Relaxed structures: I4/m Ba2CaWO6(110) on C2/m Ga2O3(100)

1 cell of Ba2CaWO6(110) on 2 of Ga2O3(100), with [1-1-1] along [001]; the film is strained by +2.6% and −2.0% in the plane and +0.1% along its normal. The learned potential PET-MAD placed the film on the substrate, for up to three pairs of terminations. DFT then relaxed up to 6 Å on each side of the interface, with the rest of the substrate held and the rest of the film rigid, and the same atoms of each slab alone.

The interface (10 Ba, 5 Ca, 32 Ga, 78 O and 5 W atoms), relaxed in r2SCAN+rVV10:
130
Lattice="0 5.807 0 -6.0793 0 0 0 0 57.6" pbc="T T F"
O -4.562 1.219 7.288
O -1.522 1.219 7.288
O -4.56 4.522 7.307
O -1.52 4.522 7.307
Ga -3.042 5.777 7.565
Ga -0.002 5.777 7.565
Ga -4.56 2.866 8.166
Ga -1.52 2.866 8.166
O -3.04 2.854 9.228
O 0 2.854 9.228
O -3.04 5.8 9.456
O 0 5.8 9.456
Ga -4.559 5.769 10.47
Ga -1.52 5.769 10.47
Ga -3.042 2.958 11.176
Ga -0.002 2.958 11.176
O -4.561 4.153 11.311
O -1.522 4.153 11.311
O -4.561 1.573 11.381
O -1.521 1.573 11.381
O -3.04 2.749 13.2
O 0 2.749 13.2
O -3.04 0.141 13.288
O 0 0.141 13.288
Ga -4.559 1.353 13.368
Ga -1.52 1.353 13.368
Ga -3.04 4.341 14.176
Ga 0 4.341 14.176
O -4.559 4.299 15.214
O -1.52 4.299 15.214
O -4.559 1.485 15.298
O -1.52 1.485 15.298
Ga -3.04 1.442 16.337
Ga 0 1.442 16.337
Ga -4.559 4.431 17.145
Ga -1.52 4.431 17.145
O -3.04 5.643 17.225
O 0 5.643 17.225
O -3.04 3.035 17.313
O 0 3.035 17.313
O -4.559 4.206 19.141
O -1.52 4.206 19.141
O -4.559 1.599 19.229
O -1.52 1.599 19.229
Ga -3.04 2.811 19.309
Ga 0 2.811 19.309
Ga -4.559 5.799 20.117
Ga -1.52 5.799 20.117
O -3.04 2.943 21.239
O 0 2.943 21.239
O -3.04 5.756 21.156
O 0 5.756 21.156
Ga -4.559 2.9 22.278
Ga -1.52 2.9 22.278
Ga -3.04 0.081 23.086
Ga 0 0.081 23.086
O -4.559 1.293 23.166
O -1.52 1.293 23.166
O -4.559 4.492 23.254
O -1.52 4.492 23.254
O -3.041 5.667 25.073
O -0.002 5.665 25.083
O -3.041 3.05 25.167
O -0.002 3.056 25.185
Ga -4.557 4.262 25.236
Ga -1.526 4.263 25.236
Ga -3.041 1.446 26.061
Ga -0.001 1.447 26.07
O -4.556 1.402 27.096
O -1.526 1.403 27.097
O -4.54 4.407 27.16
O -1.54 4.407 27.16
Ga 0 4.455 28.141
Ga -3.04 4.291 28.203
Ga -4.579 1.473 29.049
Ga -1.499 1.476 29.049
O -3.04 2.67 29.029
O -6.079 0.203 29.122
O -6.078 2.826 29.062
O -3.043 0.025 29.292
O -4.423 1.459 31.079
O -1.652 1.458 31.071
Ca -6.076 3.158 31.269
W -3.036 0.12 31.427
O -4.369 4.647 31.606
O -1.712 4.64 31.579
O -3.019 0.507 33.234
Ba -6.075 0.222 33.327
Ba -3.029 3.115 33.381
O -0.042 2.96 33.542
O -4.681 4.438 35.353
O -1.334 4.513 35.4
Ca -3.043 0.227 35.494
O -4.749 1.734 35.518
W -0.002 3.111 35.455
O -1.416 1.816 35.579
O -6.041 3.176 37.378
Ba -0.004 0.247 37.538
Ba -3.048 3.147 37.57
O -3.089 0.216 37.73
O -1.678 1.598 39.602
O -1.676 4.701 39.644
W -3.045 0.245 39.652
O -4.412 1.598 39.66
Ca -0.006 3.149 39.652
O -4.414 4.702 39.703
O -3.001 0.273 41.574
Ba -3.043 3.15 41.734
Ba -0.008 0.243 41.766
O -0.049 3.119 41.926
Ca -3.045 0.245 43.848
O -4.716 1.798 43.84
W -0.005 3.149 43.848
O -4.717 4.501 43.797
O -1.374 1.799 43.899
O -1.373 4.502 43.856
O -6.02 3.179 45.762
Ba -6.075 0.25 45.894
Ba -3.049 3.15 45.931
O -3.176 0.192 46.115
O -1.669 1.58 47.881
W -3.057 0.246 48.043
O -1.693 4.686 47.976
O -4.405 1.614 48.08
Ca -6.075 3.171 48.082
O -4.429 4.723 48.151
O -2.899 0.295 49.952
Ba -0.078 0.393 49.955
Ba -2.857 3.134 49.981
O -0.38 2.861 50.303

The strained slab of I4/m Ba2CaWO6(110) alone (10 Ba, 5 Ca, 30 O and 5 W atoms), relaxed in r2SCAN+rVV10:
50
Lattice="0 5.807 0 -6.0793 0 0 0 0 33.6" pbc="T T F"
Ca -0.008 3.147 7.222
O -1.716 1.551 7.324
O -4.382 1.564 7.449
O -1.728 4.72 7.399
O -4.389 4.745 7.468
W -3.032 0.252 7.617
Ba -6.077 0.24 9.388
O -2.96 0.284 9.415
Ba -3.04 3.155 9.386
O -0.078 3.121 9.567
O -4.801 1.725 11.508
W -0.013 3.151 11.508
O -4.648 4.423 11.458
O -1.298 4.579 11.544
Ca -3.05 0.247 11.614
O -1.452 1.881 11.595
O -6.041 3.182 13.449
Ba -0.004 0.252 13.609
Ba -3.048 3.152 13.64
O -3.089 0.221 13.8
W -3.045 0.251 15.723
O -4.412 1.604 15.731
O -1.678 1.603 15.672
Ca -0.006 3.154 15.723
O -1.676 4.707 15.715
O -4.414 4.707 15.773
O -3.001 0.278 17.645
Ba -0.008 0.249 17.836
Ba -3.043 3.155 17.805
O -0.049 3.125 17.996
Ca -3.045 0.251 19.918
O -4.716 1.803 19.91
W -0.005 3.154 19.918
O -4.717 4.506 19.868
O -1.373 4.507 19.927
O -1.374 1.804 19.969
O -6.02 3.185 21.832
Ba -6.075 0.256 21.964
Ba -3.049 3.155 22.002
O -3.176 0.198 22.185
O -1.669 1.585 23.952
O -1.693 4.691 24.047
W -3.057 0.251 24.114
O -4.405 1.619 24.15
Ca -6.075 3.176 24.153
O -4.429 4.729 24.222
O -2.899 0.3 26.022
Ba -0.078 0.398 26.025
Ba -2.857 3.14 26.052
O -0.38 2.866 26.373

The interface (10 Ba, 5 Ca, 32 Ga, 78 O and 5 W atoms), relaxed in r2SCAN+rVV10:
130
Lattice="0 5.807 0 -6.0793 0 0 0 0 57.6" pbc="T T F"
O -4.562 1.219 7.2
O -1.522 1.219 7.2
O -4.56 4.522 7.218
O -1.52 4.522 7.218
Ga -3.042 5.777 7.477
Ga -0.002 5.777 7.477
Ga -4.56 2.866 8.078
Ga -1.52 2.866 8.078
O -3.04 2.854 9.139
O 0 2.854 9.139
O -3.04 5.8 9.368
O 0 5.8 9.368
Ga -4.559 5.769 10.382
Ga -1.52 5.769 10.382
Ga -3.042 2.958 11.088
Ga -0.002 2.958 11.088
O -4.561 4.153 11.223
O -1.522 4.153 11.223
O -4.561 1.573 11.293
O -1.521 1.573 11.293
O -3.04 2.749 13.112
O 0 2.749 13.112
O -3.04 0.141 13.2
O 0 0.141 13.2
Ga -4.559 1.353 13.28
Ga -1.52 1.353 13.28
Ga -3.04 4.341 14.087
Ga 0 4.341 14.087
O -4.559 4.299 15.126
O -1.52 4.299 15.126
O -4.559 1.485 15.21
O -1.52 1.485 15.21
Ga -3.04 1.442 16.249
Ga 0 1.442 16.249
Ga -4.559 4.431 17.056
Ga -1.52 4.431 17.056
O -3.04 5.643 17.136
O 0 5.643 17.136
O -3.04 3.035 17.224
O 0 3.035 17.224
O -4.559 1.599 19.141
O -1.52 1.599 19.141
O -4.559 4.206 19.053
O -1.52 4.206 19.053
Ga -3.04 2.811 19.221
Ga 0 2.811 19.221
Ga -4.559 5.799 20.029
Ga -1.52 5.799 20.029
O -3.04 5.756 21.067
O 0 5.756 21.067
O -3.04 2.943 21.151
O 0 2.943 21.151
Ga -4.559 2.9 22.19
Ga -1.52 2.9 22.19
Ga -3.04 0.081 22.998
Ga 0 0.081 22.998
O -4.559 1.293 23.078
O -1.52 1.293 23.078
O -4.559 4.492 23.166
O -1.52 4.492 23.166
O -6.064 5.662 24.99
O -3.055 5.665 24.993
O -6.064 3.077 25.071
O -3.055 3.07 25.071
Ga -4.557 4.284 25.171
Ga -1.523 4.259 25.153
Ga -6.01 1.461 25.928
Ga -3.113 1.46 25.946
O -1.516 1.432 26.843
O -4.569 1.435 27.061
O -4.554 4.38 27.134
O -1.524 4.383 27.079
Ga -0.021 4.368 28.127
Ga -3.016 4.368 28.158
Ga -1.51 1.456 28.656
O -2.978 0.173 29.103
O -0.063 0.153 29.125
O -2.976 2.745 29.081
O -0.064 2.764 29.103
Ga -4.565 1.462 29.249
O -4.558 1.478 31.144
Ba -4.757 4.379 31.478
Ba -1.836 1.476 31.671
O -1.931 4.359 31.66
O -0.343 5.693 33.421
Ca -4.801 1.474 33.476
O -0.403 2.999 33.464
W -1.758 4.379 33.517
O -3.153 3.039 33.647
O -3.097 5.773 33.627
O -1.64 4.399 35.453
Ba -4.827 4.381 35.643
Ba -1.764 1.484 35.651
O -4.882 1.45 35.784
O -3.448 0.128 37.697
W -4.817 1.479 37.705
O -3.449 2.831 37.654
O -0.105 2.832 37.713
Ca -1.777 4.382 37.705
O -0.106 0.129 37.756
O -4.773 1.506 39.627
Ba -1.78 1.477 39.818
Ba -4.815 4.384 39.787
O -1.821 4.353 39.978
Ca -4.817 1.479 41.901
O -0.408 3.031 41.893
W -1.777 4.383 41.901
O -3.144 5.735 41.909
O -0.41 5.735 41.85
O -3.146 3.032 41.951
O -1.733 4.41 43.823
Ba -1.775 1.48 43.983
Ba -4.82 4.38 44.014
O -4.86 1.449 44.174
O -3.449 2.831 46.046
Ca -1.776 4.383 46.013
O -3.449 0.127 46.078
W -4.815 1.479 46.12
O -0.1 2.833 46.108
O -0.104 0.131 46.15
O -4.767 1.5 48.055
Ba -1.772 1.476 48.246
Ba -4.813 4.387 48.237
O -1.826 4.359 48.21
W -1.779 4.379 50.014
O -0.434 3.069 50.199
O -3.097 5.706 50.231
O -0.435 5.7 50.183
O -3.099 3.07 50.264
Ca -4.81 1.481 50.397

The strained slab of I4/m Ba2CaWO6(110) alone (10 Ba, 5 Ca, 30 O and 5 W atoms), relaxed in r2SCAN+rVV10:
50
Lattice="0 5.807 0 -6.0793 0 0 0 0 33.6" pbc="T T F"
O -4.422 1.757 7.239
Ba -1.94 1.484 7.548
Ba -4.724 4.242 7.571
O -1.949 4.337 7.582
Ca -4.82 1.457 9.444
O -0.491 2.938 9.437
O -0.321 5.634 9.362
W -1.763 4.378 9.489
O -3.061 5.806 9.572
O -3.211 3.111 9.669
O -1.62 4.432 11.416
Ba -1.777 1.489 11.607
Ba -4.832 4.386 11.639
O -4.885 1.45 11.765
O -3.452 2.837 13.63
O -3.45 0.133 13.673
O -0.109 0.134 13.732
W -4.819 1.485 13.681
O -0.107 2.837 13.689
Ca -1.78 4.388 13.681
O -4.775 1.512 15.603
Ba -1.782 1.482 15.794
Ba -4.817 4.389 15.763
O -1.823 4.358 15.955
O -0.412 5.74 17.826
Ca -4.819 1.484 17.877
O -3.148 3.038 17.928
O -0.411 3.037 17.869
W -1.779 4.388 17.877
O -3.147 5.741 17.885
O -1.736 4.415 19.799
Ba -1.778 1.486 19.959
Ba -4.822 4.386 19.99
O -4.863 1.455 20.151
O -3.452 2.837 22.022
Ca -1.779 4.388 21.989
O -3.451 0.133 22.054
O -0.107 0.136 22.126
W -4.817 1.485 22.096
O -0.102 2.838 22.084
O -4.769 1.506 24.031
Ba -1.775 1.481 24.222
Ba -4.816 4.392 24.213
O -1.829 4.365 24.186
W -1.782 4.385 25.99
O -3.101 3.075 26.241
O -0.436 3.075 26.176
O -3.1 5.711 26.207
O -0.438 5.705 26.159
Ca -4.812 1.486 26.373
